Relaxed crystal structures

Ta6C5 (C2/m), relaxed in r2SCAN:
{"group": "C2/m", "cell": {"a": 5.447, "b": 9.44, "c": 5.439, "beta": 109.72}, "sites": [["Ta", "4i", 0.2392, 0, 0.2607], ["Ta", "8j", 0.2561, 0.326, 0.2519], ["C", "4g", 0, 0.1642, 0], ["C", "2c", 0, 0, 0.5], ["C", "4h", 0, 0.3328, 0.5]]}

Ta2W2C3 (R-3m), relaxed in r2SCAN:
{"group": "R-3m", "cell": {"a": 3.114, "c": 29.396}, "sites": [["W", "6c", 0, 0, 0.1265], ["Ta", "6c", 0, 0, 0.2875], ["C", "3a", 0, 0, 0], ["C", "6c", 0, 0, 0.4228]]}

Ta2OsC (P63/mmc), relaxed in r2SCAN:
{"group": "P6_3/mmc", "cell": {"a": 3.049, "c": 13.714}, "sites": [["Ta", "4f", "1/3", "2/3", 0.0929], ["Os", "2d", "1/3", "2/3", 0.75], ["C", "2a", 0, 0, 0]]}

Ta4C3 (P4122), relaxed in r2SCAN:
{"group": "P4_122", "cell": {"a": 6.241, "c": 8.931}, "sites": [["Ta", "8d", 0.254, 0.9971, 0.0099], ["Ta", "8d", 0.2551, 0.5034, -0.0063], ["C", "4a", 0, 0.7497, 0], ["C", "4b", 0.5, 0.2491, 0], ["C", "4b", 0.5, 0.7516, 0]]}

Ta4C3 (R-3m), relaxed in r2SCAN:
{"group": "R-3m", "cell": {"a": 3.141, "c": 60.299}, "sites": [["Ta", "3a", 0, 0, 0], ["Ta", "3b", 0, 0, 0.5], ["Ta", "6c", 0, 0, 0.2916], ["Ta", "6c", 0, 0, 0.0821], ["Ta", "6c", 0, 0, 0.2097], ["C", "6c", 0, 0, 0.3551], ["C", "6c", 0, 0, 0.4353], ["C", "6c", 0, 0, 0.1453]]}
